Relaxed point defects in In5SnSb3Te (P1)

Each is one defect in a periodic cell, named by the atoms that it adds and removes. Nearby atoms may have rearranged, and its site needn't be the most stable one. Unless it was free, the lattice is the bulk crystal's, which may come from another functional.

One interstitial Se atom (In25Sb15SeSn5Te5, charge -2), loosely relaxed in r2SCAN+rVV10:
51
Lattice="-6.5504 -7.3141 7.314 -9.8226 7.3315 -0.0043 -6.5497 -7.3588 -7.3199" pbc="T T T"
In -10.07 -4.293 -5.805
Sn -11.681 -6.494 -5.249
Sn -14.897 0.768 -5.193
In -13.563 -1.613 -4.675
In -10.021 -8.63 -4.545
Sb -15.018 -3.816 -3.745
Sb -8.313 -3.618 -3.659
In -13.226 -5.901 -3.002
In -6.719 -5.88 -3.043
In -10.134 0.971 -2.997
Sb -11.978 -1.163 -2.461
Sb -8.408 -8.014 -2.25
Sb -14.869 -8.061 -2.21
Sb -5.116 -0.692 -2.2
In -16.491 -2.81 -1.553
In -13.1 -10.165 -1.533
In -3.384 -2.815 -1.487
In -9.792 -2.717 -1.38
Te -7.977 2.883 -0.963
Te -5.001 -5.167 -0.746
Te -18.103 -5.082 -0.743
Te -11.581 -5.118 -0.707
Se -9.373 -0.03 -0.679
In -13.115 -0.137 -0.093
In -6.807 0.066 -0.034
In -9.9 -7.359 0.08
In -16.25 -7.194 0.124
Sb -11.528 -9.581 0.736
Sb -18.029 -9.286 0.731
Sb -14.906 -2.186 0.703
Sb -11.549 5.244 0.67
Sb -7.914 -2.591 0.781
In -9.875 2.999 1.164
In -19.74 -4.416 1.619
In -13.236 -4.298 1.589
In -6.553 -4.785 1.756
Sn -11.282 0.694 1.865
Sn -8.31 -6.836 2.308
Sn -14.74 -6.502 2.316
In -9.661 -1.476 2.695
In -13.22 -8.768 2.862
In -16.476 -1.631 3.006
Sb -11.452 -3.452 3.609
Sb -4.837 -3.595 3.658
Sb -18.033 -3.848 3.817
In -12.924 1.542 4.05
In -10.046 -5.831 4.256
Sb -14.82 -0.38 4.958
In -12.939 -2.298 5.729
Te -8.365 -4.979 6.517
In -6.621 -7.214 7.249

One interstitial Se atom (In25Sb15SeSn5Te5), relaxed in r2SCAN+rVV10:
51
Lattice="-6.5504 -7.3141 7.314 -9.8226 7.3315 -0.0043 -6.5497 -7.3588 -7.3199" pbc="T T T"
Sb -11.959 -2.902 -6.508
In -9.713 -4.471 -5.846
Sn -14.654 0.706 -5.285
Sn -11.458 -6.558 -5.235
In -9.96 -8.775 -4.464
In -13.299 -1.565 -4.392
Sb -8.138 -3.537 -3.72
Sb -14.914 -3.7 -3.637
In -6.516 -5.796 -3.214
In -10.086 1.364 -3.158
In -13.134 -5.848 -3.142
Sb -8.326 -7.787 -2.351
Sb -14.73 -8.014 -2.324
Sb -11.644 -0.783 -2.247
Sb -5.055 -0.673 -2.244
In -13.035 -10.138 -1.617
In -16.439 -2.515 -1.619
In -9.817 -2.818 -1.549
In -3.324 -2.794 -1.548
Te -18.042 -4.71 -0.86
Te -8.495 2.075 -0.851
Te -4.984 -5.06 -0.813
Te -11.562 -5.027 -0.812
Se -18.454 -7.949 -0.447
In -16.128 -6.908 -0.148
In -9.836 -7.259 -0.018
In -13.113 0.036 0.044
In -6.612 0.021 0.024
In -0.014 -0.016 0.006
Sb -11.496 -9.459 0.631
Sb -14.833 -2.103 0.641
Sb -8.234 -2.189 0.695
Sb -11.563 5.196 0.674
In -19.752 -4.329 1.441
In -6.623 -4.355 1.52
In -13.223 -4.268 1.493
In -10.015 2.988 1.497
Sn -8.25 -6.511 2.118
Sn -14.756 -6.468 2.185
Sn -11.512 0.773 2.171
In -13.142 -8.639 2.778
In -16.543 -1.39 2.778
In -9.889 -1.362 2.857
Sb -4.847 -3.716 3.623
Sb -18.097 -3.601 3.597
Sb -11.488 -3.58 3.615
In -9.947 -5.873 4.217
In -13.117 1.31 4.37
Sb -14.955 -0.762 5.013
In -13.354 -3.017 5.65
Te -8.184 -5.04 6.437

One interstitial Se atom (In25Sb15SeSn5Te5, charge -1, atomic moments summing to 0.5 μB), loosely relaxed in r2SCAN+rVV10:
51
Lattice="-6.5504 -7.3141 7.314 -9.8226 7.3315 -0.0043 -6.5497 -7.3588 -7.3199" pbc="T T T"
In -10.072 -4.343 -5.841
Sn -11.65 -6.547 -5.214
Sn -14.888 0.806 -5.198
In -13.463 -1.506 -4.67
In -9.959 -8.645 -4.531
Sb -14.915 -3.712 -3.704
Sb -8.314 -3.651 -3.704
In -13.273 -5.93 -3.044
In -6.703 -5.885 -3.036
In -9.894 1.218 -2.865
Sb -11.893 -0.935 -2.447
Sb -14.892 -8.081 -2.215
Sb -8.381 -8.014 -2.239
Sb -5.099 -0.743 -2.209
In -13.104 -10.157 -1.525
In -16.462 -2.795 -1.531
In -9.931 -2.839 -1.519
In -3.332 -2.826 -1.515
Te -8.024 2.78 -0.856
Te -11.658 -5.16 -0.758
Te -18.079 -5.08 -0.763
Te -4.981 -5.136 -0.757
Se -9.237 -0.234 -0.688
In -13.111 -0.101 -0.052
In -6.72 -0.068 0.017
In -9.91 -7.342 0.052
In -16.303 -7.247 0.106
Sb -11.525 -9.56 0.733
Sb -18.061 -9.361 0.67
Sb -14.882 -2.165 0.716
Sb -11.532 5.231 0.664
Sb -8.166 -2.682 0.769
In -9.882 3.019 1.306
In -19.729 -4.397 1.578
In -13.271 -4.332 1.558
In -6.473 -4.695 1.722
Sn -11.301 0.703 1.929
Sn -8.323 -6.697 2.245
Sn -14.761 -6.539 2.273
In -9.778 -1.511 2.77
In -13.23 -8.777 2.863
In -16.501 -1.51 2.954
Sb -11.537 -3.521 3.631
Sb -18.005 -3.771 3.749
Sb -4.818 -3.571 3.681
In -12.95 1.53 4.08
In -10.061 -5.852 4.265
Sb -14.856 -0.371 4.973
In -13.061 -2.362 5.703
Te -8.362 -4.988 6.499
In -6.628 -7.205 7.274
